Relaxed structures: amorphous SiO2/HfO2 with an oxide layer of 50% Mo and 50% V

Each slab has the added oxide between SiO2 below and HfO2 above. Learned potentials melted, quenched and relaxed it. DFT then relaxed only its middle, for up to 12 steps.

A slab (Hf24Mo4O118Si24V4), relaxed in r2SCAN:
174
Lattice="10.5 0 0 0 10.5 0 0 0 31" pbc="T T F"
O 1.109 0.936 5.548
O 3.78 10.468 5.47
O 6.567 9.819 5.728
O 9.047 0.356 5.759
O 8.426 7.992 5.887
Si 2.573 0.771 6.229
Si 8.095 9.594 6.26
Si 10.237 1.318 6.383
O 10.096 2.97 6.394
O 6.473 6.124 6.385
Si 5.128 10.182 6.394
O 3.135 2.263 6.568
O 8.878 5.301 6.632
Si 7.968 6.648 6.742
O 5.051 3.951 6.913
O 5.435 1.147 7.075
O 4.681 8.892 7.279
Si 4.541 2.48 7.364
Si 9.962 4.317 7.356
Si 5.628 5.337 7.536
O 0.673 5.413 7.635
O 2.347 10.496 7.665
O 10.433 0.871 7.938
O 8.275 9.634 7.873
O 4.578 6.407 8.144
O 2.32 7.533 8.054
O 7.896 7.128 8.311
Si 3.906 7.888 8.292
Si 0.96 6.769 8.529
O 10.276 7.886 8.517
O 6.603 4.826 8.734
Si 1.273 0.52 8.769
O 9.624 3.639 8.802
Si 8.754 8.41 8.825
O 4.354 2.448 8.97
O 1.794 1.995 9.191
O 4.093 8.534 9.761
Si 3.031 2.77 9.891
O 2.837 4.377 9.993
O 1.076 9.978 9.966
O 1.121 6.327 10.085
Si 9.31 3.318 10.331
Si 6.875 4.838 10.338
O 8.487 8.878 10.328
O 8.223 2.106 10.425
O 8.448 4.648 10.777
Si 2.253 5.558 10.941
O 6.108 3.552 11.027
O 6.325 6.192 10.995
O 0.126 2.924 11.198
Si 3.843 8.123 11.303
Si 6.952 2.24 11.441
O 2.81 2.271 11.432
O 3.446 6.555 11.353
Si 1.16 9.668 11.568
O 6.168 0.806 11.65
Si 8.8 8.839 11.919
O 2.603 9 11.894
O 10.421 8.722 12.044
Si 1.296 2.152 12.076
O 5.239 8.257 12.137
O 0.964 0.592 12.29
O 1.589 5.094 12.341
Si 6.389 7.102 12.328
O 7.909 7.627 12.515
O 8.298 10.131 12.746
O 7.538 2.184 12.999
Si 7.049 0.607 13.062
O 1.337 2.812 13.538
O 6.038 6.277 13.67
Mo 1.073 4.596 14.08
O 9.917 4.695 14.107
O 6.249 0.224 14.397
O 4.353 4.49 14.807
O 1.528 6.315 14.789
V 5.141 5.826 15.108
O 3.932 7.054 15.512
O 3.8 0.228 15.666
O 1.744 3.883 15.726
Si 2.382 6.95 16.015
Mo 5.402 0.09 16.104
O 6.141 8.843 16.226
O 6.211 5.563 16.49
O 1.864 8.401 16.542
O 6.122 1.689 16.696
O 8.91 2.019 16.684
O 8.918 5.287 16.794
O 2.201 5.96 17.299
V 2.037 4.197 17.398
Mo 7.695 1.771 17.809
Mo 7.583 5.403 17.779
O 10.076 7.531 17.939
V 0.778 8.652 17.943
O 3.489 3.617 18.046
V 6.091 8.437 17.968
O 5.162 10.167 18.013
O 7.181 3.671 18.136
O 7.444 7.324 18.099
O 4.829 7.414 18.121
O 0.167 10.208 18.114
O 0.639 3.736 18.179
O 7.879 0.092 18.276
O 8.732 2.095 19.539
O 8.705 5.389 19.528
O 1.254 8.311 19.598
O 6.051 1.887 19.735
O 6.03 5.409 19.743
O 3.54 1.747 19.85
O 6.237 8.819 19.843
Hf 4.536 3.599 19.941
O 3.53 5.44 19.923
Hf 9.858 0.321 19.98
O 0.69 1.9 19.984
O 0.717 5.43 20.015
O 3.693 8.881 20.006
Hf 4.728 0.137 20.143
Hf 10.129 3.681 20.085
Hf 9.96 7.066 20.114
O 9.136 8.918 20.135
Hf 4.663 7.079 20.264
Hf 7.28 2.008 21.333
Hf 7.29 5.351 21.325
Hf 2.134 1.809 21.373
Hf 2.127 5.389 21.422
Hf 2.175 8.862 21.414
Hf 7.519 8.916 21.407
O 8.436 0.337 21.471
O 3.209 3.583 21.495
O 8.496 3.681 21.47
O 8.456 7.019 21.526
O 0.676 10.466 21.621
O 3.246 0.117 21.704
O 5.96 0.124 21.786
O 0.704 3.642 21.831
O 5.897 3.641 21.75
O 3.233 7.118 21.756
O 5.961 7.108 21.834
O 0.667 7.215 21.829
O 1.818 1.876 23.475
O 7.071 1.876 23.48
O 1.821 5.372 23.473
O 7.07 5.378 23.481
O 1.82 8.873 23.474
O 7.073 8.873 23.479
O 4.545 1.879 23.677
O 9.791 1.877 23.668
O 4.543 5.38 23.675
O 9.793 5.38 23.668
O 4.543 8.88 23.677
O 9.795 8.877 23.669
Hf 0.408 0.129 23.956
Hf 5.659 0.129 23.968
Hf 0.408 3.628 23.954
Hf 5.659 3.63 23.965
Hf 0.409 7.128 23.955
Hf 5.657 7.131 23.967
Hf 3.072 1.877 25.061
Hf 8.325 1.876 25.062
Hf 3.071 5.376 25.061
Hf 8.326 5.378 25.062
Hf 3.07 8.877 25.062
Hf 8.327 8.874 25.062
O 1.779 0.127 25.43
O 7.033 0.127 25.437
O 1.778 3.628 25.429
O 7.031 3.63 25.438
O 1.778 7.128 25.43
O 7.031 7.133 25.437
O 4.219 0.129 25.492
O 9.474 0.127 25.484
O 4.22 3.628 25.489
O 9.472 3.628 25.481
O 4.217 7.128 25.49
O 9.474 7.126 25.485

A slab (Hf24Mo4O118Si24V4), relaxed in r2SCAN:
174
Lattice="10.5 0 0 0 10.5 0 0 0 30" pbc="T T F"
O 2.121 7.28 5.047
O 0.8 4.905 5.063
O 0.813 2.128 5.409
O 10.127 7.461 5.418
O 3.674 9.359 5.353
O 4.831 1.484 5.457
O 3.021 3.514 5.524
Si 0.868 6.426 5.631
O 6.137 9.443 5.688
Si 1.425 3.586 5.812
O 0.05 10.174 5.822
Si 4.831 10.38 5.931
Si 3.241 7.932 6.019
Si 4.372 2.923 6.213
O 5.405 4.219 6.197
O 4.287 6.705 6.204
O 6.742 6.724 6.44
Si 9.913 8.779 6.372
Si 0.687 0.964 6.559
O 8.355 8.876 6.602
Si 6.857 8.357 6.684
Si 5.452 5.758 6.81
O 1.055 6.288 7.25
O 2.126 0.716 7.301
O 1.073 3.748 7.387
O 2.691 8.242 7.537
O 4.603 10.493 7.523
O 10.264 1.556 7.782
O 4.023 2.496 7.756
O 0.096 8.623 7.834
Si 1.317 7.613 8.14
Si 3.498 0.993 8.154
O 6.269 8.581 8.17
O 5.309 5.519 8.417
Si 0.381 2.865 8.541
O 9.891 4.008 9.163
O 1.604 7.205 9.623
O 3.483 0.92 9.739
Si 6.416 8.615 9.756
O 1.007 2.154 9.91
Si 5.069 5.877 10.012
O 9.377 6.525 10.069
O 7.956 8.698 10.219
O 5.628 9.93 10.227
O 5.61 7.356 10.348
Si 9.848 5.013 10.432
O 3.523 5.771 10.581
O 0.032 8.866 10.804
O 3.131 9.14 10.819
Si 4.177 10.369 10.754
O 6.073 4.93 10.851
Si 2.023 6.337 10.922
Si 9.198 7.923 10.913
O 0.871 5.175 11.071
Si 0.777 1.55 11.429
O 8.673 4.359 11.358
Si 1.568 9.019 11.389
O 6.629 2.513 11.465
O 9.683 1.349 11.742
Si 7.118 4.054 11.669
O 1.479 0.115 11.811
O 4.621 0.671 12.107
O 1.814 7.505 12.074
Si 6.056 1.33 12.418
O 7.292 0.288 12.512
O 1.39 2.623 12.475
O 4.038 3.462 12.456
O 8.867 7.563 12.45
Si 8.823 0.689 12.95
O 7.093 4.272 13.328
V 2.814 3.121 13.412
O 9.46 9.872 13.557
O 5.99 1.964 13.976
O 8.601 1.964 14.048
Mo 8.899 8.138 14.313
O 3.273 1.792 14.414
V 7.272 2.983 14.46
O 2.569 4.471 14.56
O 7.621 6.864 14.788
O 0.683 0.799 15.047
O 10.335 7.572 14.951
O 4.678 7.342 15.518
O 3.18 9.817 15.539
O 8.07 9.121 15.675
Mo 2.144 0.983 15.835
O 7.072 3.483 16.081
Si 2.703 4.255 16.176
O 10.039 3.921 16.272
O 2.106 2.772 16.485
O 4.343 4.121 16.48
Hf 6.968 7.651 16.519
Mo 3.974 8.522 16.567
O 2.108 5.362 17.131
O 5.494 9.161 17.203
V 5.658 3.339 17.255
O 5.369 1.737 17.422
O 1.868 0.471 17.492
O 9.081 1.637 17.582
O 8.324 6.91 17.63
Mo 9.774 3.253 17.798
O 2.955 7.8 17.839
O 5.641 6.546 17.891
O 8.418 4.144 18.659
O 5.953 4.043 18.776
O 0.638 2.477 18.902
O 0.252 4.868 19.043
Hf 1.898 6.19 18.972
O 0.253 7.41 19.015
O 7.41 9.624 19.157
O 3.64 2.265 19.252
Hf 9.109 6.184 19.301
O 3.672 10.221 19.271
O 7.133 1.788 19.399
O 3.78 5.351 19.429
O 0.183 10.281 19.383
Hf 8.786 0.606 19.496
Hf 1.97 0.977 19.542
V 5.459 6.113 19.492
Hf 5.293 1.035 19.599
O 7.15 6.409 19.972
O 5.156 7.647 20.342
O 2.156 7.642 20.55
Hf 7.277 3.458 20.618
Hf 0.294 8.717 20.643
O 9.115 2.285 20.726
Hf 3.712 3.665 20.727
Hf 0.289 3.563 20.753
O 9.072 7.606 20.829
Hf 7.236 8.517 20.758
Hf 3.65 8.926 20.774
O 1.928 2.357 21.074
O 5.411 2.394 21.06
O 8.991 4.822 21.134
O 1.911 4.924 21.08
O 5.521 4.879 21.147
O 8.863 10.037 21.234
O 1.957 10.135 21.205
O 5.509 10.088 21.154
O 0.218 3.709 22.821
O 3.719 3.713 22.817
O 7.216 3.715 22.819
O 0.217 8.958 22.832
O 3.718 8.961 22.833
O 7.217 8.962 22.834
O 0.219 0.982 23.026
O 3.719 0.987 23.021
O 7.221 0.987 23.023
O 0.22 6.237 23.019
O 3.718 6.239 23.018
O 7.223 6.239 23.023
Hf 1.969 5.124 23.303
Hf 5.469 5.127 23.303
Hf 8.971 5.125 23.307
Hf 1.97 10.373 23.317
Hf 5.469 10.374 23.317
Hf 8.968 10.372 23.319
Hf 0.22 2.458 24.405
Hf 3.72 2.463 24.403
Hf 7.219 2.463 24.404
Hf 0.221 7.705 24.413
Hf 3.719 7.706 24.413
Hf 7.221 7.708 24.414
O 1.97 1.315 24.835
O 5.47 1.316 24.834
O 8.97 1.313 24.838
O 1.972 3.753 24.774
O 5.465 3.755 24.774
O 8.965 3.752 24.776
O 1.969 6.559 24.834
O 5.469 6.56 24.832
O 8.975 6.559 24.837
O 1.969 9 24.788
O 5.468 9 24.788
O 8.964 8.999 24.79

A slab (Hf24Mo4O118Si24V4), relaxed in r2SCAN:
174
Lattice="10.5 0 0 0 10.5 0 0 0 30" pbc="T T F"
O 8.537 1.519 5.084
O 7.627 9.33 5.12
O 7.318 6.586 5.186
O 9.685 7.836 5.316
O 0.241 3.421 5.427
O 8.149 4.062 5.359
O 1.026 5.926 5.59
Si 9.214 2.897 5.743
O 5.529 4.662 5.731
Si 7.677 0.293 5.815
Si 8.112 7.9 5.75
Si 7.079 5.138 5.92
O 2.837 4.144 5.978
O 6.146 0.677 6.248
Si 1.261 4.443 6.228
Si 0.442 7.311 6.169
O 1.574 8.473 6.435
Si 4.309 4.074 6.657
O 4.557 2.524 6.969
O 8.451 0.153 7.232
O 9.367 2.627 7.341
O 7.882 7.853 7.371
O 7.405 5.312 7.512
Si 5.653 1.527 7.567
O 10.353 6.924 7.62
O 3.285 7.091 7.732
O 0.984 4.418 7.848
Si 2.449 8.462 7.818
Si 8.473 1.536 8.101
O 4.376 4.827 8.091
O 7.002 2.208 8.171
O 3.362 9.729 8.166
Si 7.291 6.694 8.36
O 5.745 7.101 8.509
Si 4.351 6.326 8.667
O 5.009 0.913 8.872
O 1.421 8.419 9.079
Si 0.377 7.207 9.263
Si 0.643 4.439 9.367
Si 3.998 10.37 9.511
O 9.556 4.441 9.585
O 8.868 1.421 9.66
O 1.183 5.897 9.81
O 7.75 6.299 9.859
O 1.34 3.225 10.148
O 3.958 6.358 10.212
O 2.787 0.475 10.39
O 7.341 3.629 10.519
Si 8.317 4.922 10.482
O 9.947 7.524 10.571
O 5.021 9.653 10.595
Si 8.02 2.16 10.855
O 6.827 1.164 11.258
Si 5.681 0.134 11.747
Si 1.787 3.433 11.69
O 3.158 4.256 11.677
Si 3.728 5.753 11.666
Si 2.858 0.729 11.995
O 9.152 2.537 11.966
O 8.861 5.196 12.027
O 4.42 0.979 12.341
O 1.991 2.016 12.408
O 5.197 5.522 12.388
V 9.621 7.452 12.428
O 0.651 4.262 12.459
O 2.797 6.773 12.498
O 8.103 7.803 12.533
Si 9.613 3.869 12.805
O 2.284 9.994 12.838
O 10.435 8.946 12.96
O 6.33 9.799 12.957
O 7.058 3.643 13.488
Mo 5.585 4.396 13.826
Si 1.113 9.605 13.898
O 9.853 6.603 14.094
O 8.434 0.436 14.211
V 2.992 7.258 14.201
O 4.508 3.084 14.302
O 4.58 7.906 14.259
Si 6.927 10.397 14.325
O 9.599 3.471 14.351
O 1.721 8.368 14.781
O 0.675 0.314 14.86
O 6.055 1.05 15.079
O 2.997 5.943 15.084
Hf 9.609 1.697 15.237
O 5.845 5.499 15.163
O 6.831 9.275 15.532
O 3.488 0.236 15.727
V 4.242 1.76 15.714
Hf 5.818 7.533 15.795
Mo 9.477 6.662 15.932
O 2.847 2.575 16.158
O 7.75 6.827 16.226
O 8.25 1.912 16.646
O 10.13 8.05 16.732
O 9.978 5.311 16.903
O 0.179 1.724 16.983
Hf 6.896 0.511 17.089
Hf 1.934 0.797 17.132
O 4.632 8.147 17.088
O 5.112 1.775 17.279
O 8.583 9.988 17.647
O 4.766 4.877 17.678
O 0.77 10.156 18.489
Hf 9.342 1.54 18.625
O 2.38 1.963 18.605
O 1.365 4.321 18.584
O 5.859 10.054 18.674
O 3.328 10.245 18.665
O 7.348 1.478 18.921
O 3.314 6.74 18.92
O 5.947 6.817 18.911
Hf 9.791 8.822 18.872
O 9.39 3.557 18.967
V 10.402 4.93 19.009
O 0.202 6.84 18.969
Hf 4.446 8.54 19.072
Hf 4.494 1.427 19.263
Mo 4.418 5.222 19.295
O 4.177 3.403 19.651
O 9.113 0.06 20.03
O 8.298 5.742 19.977
O 8.057 8.299 19.958
Hf 7.127 10.349 20.317
Hf 1.816 10.405 20.329
Hf 2.093 3.141 20.364
Mo 7.041 6.797 20.382
Hf 1.762 6.904 20.354
O 2.929 8.597 20.503
O 0.562 1.677 20.606
O 2.879 5.122 20.607
O 0.362 5.019 20.746
O 0.424 8.648 20.732
O 5.706 1.245 20.81
O 5.675 5.328 20.753
O 5.72 8.552 20.781
O 3.127 1.385 20.86
O 1.63 3.29 22.44
O 6.878 3.295 22.419
O 1.629 6.795 22.443
O 6.876 6.799 22.422
O 1.63 10.297 22.442
O 6.875 10.306 22.418
O 4.348 3.297 22.623
O 9.603 3.292 22.628
O 4.346 6.799 22.62
O 9.603 6.795 22.63
O 4.346 10.298 22.621
O 9.602 10.294 22.625
Hf 0.22 1.543 22.922
Hf 5.465 1.548 22.902
Hf 0.218 5.043 22.925
Hf 5.464 5.048 22.903
Hf 0.219 8.546 22.924
Hf 5.463 8.55 22.901
Hf 2.885 3.294 24.022
Hf 8.126 3.293 24.008
Hf 2.885 6.796 24.022
Hf 8.126 6.796 24.009
Hf 2.885 10.296 24.023
Hf 8.126 10.297 24.007
O 1.589 1.548 24.399
O 4.034 1.545 24.44
O 9.275 1.542 24.441
O 6.833 1.552 24.379
O 1.588 5.045 24.399
O 4.032 5.048 24.437
O 9.272 5.043 24.44
O 6.832 5.05 24.376
O 1.589 8.547 24.399
O 4.033 8.546 24.439
O 9.273 8.546 24.442
O 6.833 8.555 24.372

A slab (Hf24Mo4O118Si24V4), relaxed in r2SCAN:
174
Lattice="10.5 0 0 0 10.5 0 0 0 30" pbc="T T F"
O 8.168 8.371 5.05
O 0.289 7.352 5.051
O 7.539 0.433 5.21
O 5.524 9.154 5.181
O 8.546 5.795 5.259
O 2.95 8.216 5.256
O 7.878 3.098 5.585
Si 9.219 7.242 5.584
Si 7.068 9.426 5.651
O 3.415 0.221 5.912
Si 4.06 9.236 5.911
O 9.895 1.526 5.978
O 10.325 4.081 5.956
Si 1.636 7.568 5.978
Si 8.265 1.59 6.087
O 1.94 2.366 6.105
Si 8.732 4.411 6.078
Si 0.412 2.685 6.521
O 2.099 6.208 6.75
Si 2.875 1.327 6.956
O 9.375 7.399 7.202
O 1.203 8.597 7.167
O 7.112 9.356 7.283
O 4.313 8.902 7.462
O 4.19 2.051 7.601
O 8.316 4.594 7.622
O 7.849 1.303 7.665
O 9.588 9.929 7.915
Si 10.303 8.498 7.965
O 1.874 0.763 8.146
O 0.317 2.795 8.15
O 5.764 4.244 8.151
O 3.12 4.274 8.176
Si 2.657 5.803 8.225
Si 8.041 10.284 8.251
Si 4.426 3.384 8.504
O 3.954 6.67 8.681
Si 7.248 4.446 8.815
Si 4.183 8.245 8.903
Si 0.867 1.618 9.159
O 1.524 6.001 9.355
O 10.428 8.089 9.509
O 2.874 8.862 9.63
O 7.511 3.151 9.767
O 7.512 5.744 9.79
O 7.833 10.284 9.844
O 5.452 8.537 9.875
O 10.25 0.736 9.971
O 4.529 2.943 10.033
O 1.647 2.283 10.44
Si 0.647 6.907 10.357
O 5.19 0.467 10.796
Si 8.976 0.333 10.897
O 10.004 5.951 10.956
Si 8.401 5.832 11.167
Si 2.519 8.942 11.216
Si 5.308 9.412 11.247
Si 4.893 1.984 11.265
Si 7.616 2.994 11.384
O 1.53 7.68 11.498
O 1.892 10.401 11.462
O 8.545 1.693 11.665
Si 2.075 1.48 11.785
O 8.139 4.424 11.933
O 6.162 2.635 12.023
O 7.989 7.127 12.036
O 3.947 8.895 11.994
O 9.084 9.628 12.007
O 3.578 1.921 12.188
O 6.509 9.249 12.29
Si 7.947 8.617 12.651
O 1.276 1.696 13.199
O 2.147 4.833 13.701
O 1.735 9.6 14.127
O 8.64 3.243 14.156
O 8.031 8.49 14.284
Mo 1.962 0.681 14.671
O 3.623 0.842 14.862
O 8.515 0.435 14.998
Mo 1.769 4.596 15.316
Mo 8.518 2.21 15.471
O 1.768 2.847 15.716
O 0.134 5.246 15.673
O 6.508 5.573 15.724
V 8.575 9.293 15.802
O 10.178 9.06 15.99
O 4.773 3.342 16.225
O 1.092 0.559 16.391
O 3.022 5.296 16.46
O 7.289 2.751 16.587
O 9.844 2.52 16.68
O 2.995 9.021 16.731
O 8.413 7.127 16.867
O 5.702 7.878 16.899
Mo 6.71 6.371 17.179
V 4.12 4.147 17.397
O 0.944 7.294 17.391
O 8 9.698 17.353
Hf 10.023 6.027 17.495
Hf 1.126 9.255 17.536
Hf 1.348 2.046 17.788
V 4.287 8.676 17.762
O 5.451 5.136 18.141
O 3.088 2.967 18.195
O 8.049 4.991 18.223
O 0.446 4.179 18.306
Hf 8.621 2.975 18.404
O 2.018 0.346 18.74
O 4.418 10.006 18.749
O 3.672 7.513 18.785
O 7.506 1.439 18.924
O 10.146 1.538 18.99
O 10.281 9.107 19.098
O 6.712 7.057 19.284
Hf 8.504 10.145 19.401
O 2.743 5.313 19.467
O 10.305 6.256 19.533
V 1.19 4.941 19.877
O 6.662 9.923 20.126
O 6.072 3.344 20.24
Hf 6.909 5.136 20.159
O 8.855 3.477 20.317
Hf 3.09 10.299 20.5
O 1.884 8.594 20.678
Hf 6.504 1.539 20.777
O 1.225 3.532 20.795
Hf 3.341 7.02 20.786
Hf 10.437 7.803 20.805
O 8.61 8.649 20.912
Hf 10.28 2.101 20.971
Hf 6.543 8.081 20.982
O 4.505 8.66 21.047
O 5.145 6.08 21.232
O 1.378 0.773 21.323
O 4.7 0.847 21.295
O 8.549 0.885 21.273
O 1.386 6.167 21.346
O 8.115 6.055 21.378
O 3.148 2.057 22.978
O 6.644 2.054 22.977
O 10.148 2.052 22.977
O 3.14 7.305 22.973
O 6.647 7.303 22.975
O 10.15 7.302 22.975
O 3.146 4.779 23.168
O 6.648 4.777 23.168
O 10.147 4.774 23.164
O 3.147 10.031 23.169
O 6.647 10.027 23.167
O 10.147 10.026 23.166
Hf 1.398 0.647 23.46
Hf 4.898 0.647 23.461
Hf 8.398 0.644 23.459
Hf 1.396 5.896 23.457
Hf 4.897 5.894 23.456
Hf 8.399 5.894 23.457
Hf 3.146 3.311 24.561
Hf 6.647 3.309 24.56
Hf 10.147 3.31 24.559
Hf 3.145 8.559 24.557
Hf 6.646 8.56 24.556
Hf 10.147 8.559 24.558
O 1.397 2.019 24.932
O 4.898 2.02 24.933
O 8.396 2.018 24.929
O 1.396 7.268 24.93
O 4.893 7.269 24.924
O 8.399 7.268 24.927
O 1.395 4.461 24.986
O 4.896 4.461 24.986
O 8.398 4.46 24.987
O 1.396 9.71 24.987
O 4.897 9.71 24.986
O 8.396 9.709 24.986

A slab (Hf24Mo4O118Si24V4), relaxed in r2SCAN:
174
Lattice="10.5 0 0 0 10.5 0 0 0 31" pbc="T T F"
O 8.62 4.161 5.468
O 0.747 5.16 5.626
O 5.714 4.137 5.66
O 2.702 7.331 5.753
O 5.277 7.773 5.939
O 3.892 2.138 6.088
Si 7.195 4.681 6.138
O 7.341 6.293 6.077
Si 10.064 4.243 6.287
Si 2.022 5.938 6.342
O 3.81 9.864 6.265
O 3.202 4.806 6.376
Si 4.367 3.67 6.51
Si 3.845 8.242 6.507
O 0.061 2.708 6.636
O 7.486 8.92 6.726
Si 6.628 7.547 6.793
O 9.301 0.423 6.906
Si 3.911 0.792 7.046
O 9.757 8.275 7.639
Si 8.727 9.537 7.557
O 7.202 4.192 7.676
O 9.688 4.899 7.739
O 1.394 6.51 7.725
Si 9.943 1.676 7.761
O 5.21 1.019 8.042
O 2.667 0.768 8.056
O 4.679 3.568 8.1
O 3.847 7.892 8.111
O 6.277 7.185 8.36
Si 0.535 7.675 8.446
Si 8.517 4.153 8.596
O 8.979 2.593 8.712
O 1.433 8.998 8.689
O 0.371 0.977 8.892
Si 5.148 2.332 9.028
O 8.257 10.079 9.007
Si 1.675 0.043 9.093
Si 4.896 7.31 9.218
O 6.526 2.62 9.84
O 0.027 6.99 9.819
O 8.229 4.999 9.918
O 4.42 5.89 9.889
O 4.038 2.111 10.194
O 4.972 8.324 10.49
Si 8.396 10.043 10.595
O 2.203 10.484 10.61
O 2.029 5.674 10.987
O 7.641 8.671 10.986
O 9.931 9.803 11.086
Si 0.588 6.341 11.191
O 7.821 0.882 11.321
Si 3.611 5.554 11.278
Si 7.014 2.293 11.369
Si 8.476 4.996 11.511
O 10.069 5.201 11.741
Si 4.124 2.461 11.78
O 3.87 4.074 11.892
O 7.909 3.531 11.97
Si 4.719 8.184 12.103
O 7.758 6.287 12.216
O 0.694 7.598 12.209
Si 2.516 10.455 12.193
O 5.658 2.152 12.259
O 4.051 6.708 12.348
Si 7.649 7.91 12.407
Si 10.426 9.011 12.422
O 3.076 1.463 12.549
O 3.7 9.374 12.534
O 6.131 8.223 12.956
O 1.129 10.001 12.987
O 8.986 8.564 13.171
O 1.401 3.963 14.422
O 4.045 3.411 14.869
Mo 2.65 4.071 15.549
O 2.969 5.841 16.234
O 8.026 0.929 16.293
O 2.58 0.245 16.465
O 0.649 7.087 16.597
O 2.211 3.229 17.164
O 6.22 4.854 17.204
O 9.531 4.842 17.358
V 1.971 6.749 17.368
O 9.656 9.491 17.426
V 8.979 0.656 17.511
O 9.93 2.224 17.89
O 2.754 8.306 17.883
Mo 2.638 10.148 18.025
O 4.744 2.965 18.403
Mo 9.311 3.771 18.615
V 5.874 4.24 18.603
O 1.656 5.521 18.652
O 4.094 0.331 18.786
O 7.591 3.315 18.846
O 1.123 0.228 18.857
O 8.069 0.443 18.937
Hf 2.956 3.785 18.909
O 4.394 5.329 19.043
V 9.603 8.794 19.063
O 0.315 7.647 19.331
O 8.195 5.603 19.476
O 8.202 8.089 19.458
O 10.285 4.264 20.221
O 2.578 2.228 20.344
O 9.658 1.822 20.726
O 6.142 1.987 20.696
O 6.163 4.721 20.685
Hf 0.988 6.122 20.712
O 6.131 7.19 20.726
O 2.758 7.251 20.662
O 9.826 9.742 20.659
O 6.091 10.014 20.703
O 2.663 4.739 20.804
O 2.678 10.082 20.836
Hf 0.928 0.736 20.932
Hf 4.453 0.761 20.85
Hf 7.809 0.849 20.95
Hf 4.37 6.076 21.026
Mo 7.713 6.193 21.011
O 9.537 6.624 21.328
Hf 9.777 3.36 22.145
Hf 6.122 3.368 22.207
Hf 2.68 8.655 22.225
Hf 6.096 8.747 22.232
O 4.318 2.28 22.331
Hf 2.619 3.381 22.26
O 0.972 7.552 22.34
Hf 9.678 8.516 22.321
O 0.961 2.226 22.428
O 7.929 2.407 22.417
O 7.916 4.92 22.466
O 4.425 7.576 22.5
O 7.793 7.628 22.48
O 0.844 4.811 22.594
O 7.945 10.131 22.616
O 4.427 4.829 22.666
O 0.844 10.076 22.667
O 4.435 10.132 22.664
O 2.651 3.726 24.313
O 6.149 3.731 24.31
O 9.658 3.726 24.313
O 2.654 8.975 24.321
O 6.153 8.979 24.318
O 9.662 8.974 24.321
O 2.65 1.003 24.516
O 6.151 1.005 24.51
O 9.654 1.001 24.515
O 2.652 6.253 24.514
O 6.154 6.257 24.506
O 9.655 6.254 24.51
Hf 0.903 5.141 24.798
Hf 4.403 5.143 24.794
Hf 7.903 5.144 24.794
Hf 0.903 10.389 24.807
Hf 4.4 10.391 24.803
Hf 7.901 10.392 24.802
Hf 2.651 2.48 25.901
Hf 6.15 2.481 25.895
Hf 9.652 2.478 25.899
Hf 2.654 7.726 25.905
Hf 6.155 7.727 25.9
Hf 9.656 7.725 25.904
O 0.9 1.333 26.329
O 4.402 1.335 26.325
O 7.899 1.334 26.323
O 0.901 3.774 26.274
O 4.4 3.776 26.269
O 7.9 3.774 26.265
O 0.903 6.579 26.326
O 4.407 6.58 26.322
O 7.904 6.581 26.321
O 0.906 9.021 26.283
O 4.402 9.023 26.277
O 7.905 9.023 26.274
